Relaxed crystal structures

La3ScIn4 (P4/mmm), relaxed in r2SCAN:
{"group": "P4/mmm", "cell": {"a": 3.774, "c": 16.081}, "sites": [["La", "1a", 0, 0, 0], ["La", "2g", 0, 0, 0.2654], ["Sc", "1b", 0, 0, 0.5], ["In", "2h", 0.5, 0.5, 0.1334], ["In", "2h", 0.5, 0.5, 0.4009]]}

LaPtIn (P-62m), relaxed in PBEsol:
{"group": "P-62m", "cell": {"a": 7.672, "c": 4.098}, "sites": [["La", "3f", 0.4128, 0, 0], ["Pt", "1a", 0, 0, 0], ["Pt", "2d", "1/3", "2/3", 0.5], ["In", "3g", 0.7516, 0, 0.5]]}

La5AuIn2 (Pbam), relaxed in r2SCAN:
{"group": "Pbam", "cell": {"a": 7.116, "b": 13.609, "c": 5.302}, "sites": [["La", "2a", 0, 0, 0], ["La", "4g", 0.1295, 0.2822, 0], ["La", "4h", 0.1536, 0.5909, 0.5], ["Au", "2c", 0, 0.5, 0], ["In", "4h", 0.1119, 0.8467, 0.5]]}

La5AuIn2 (I4/mcm), relaxed in r2SCAN:
{"group": "I4/mcm", "cell": {"a": 12.733, "c": 6.357}, "sites": [["La", "4b", 0, 0.5, 0.25], ["La", "16k", 0.0812, 0.21, 0], ["Au", "4a", 0, 0, 0.25], ["In", "8h", 0.1614, 0.6614, 0]]}

La2CuIn8 (P4/mmm), relaxed in r2SCAN:
{"group": "P4/mmm", "cell": {"a": 4.768, "c": 12.307}, "sites": [["La", "2g", 0, 0, 0.308], ["Cu", "1a", 0, 0, 0], ["In", "2e", 0, 0.5, 0.5], ["In", "2h", 0.5, 0.5, 0.3049], ["In", "4i", 0, 0.5, 0.1195]]}
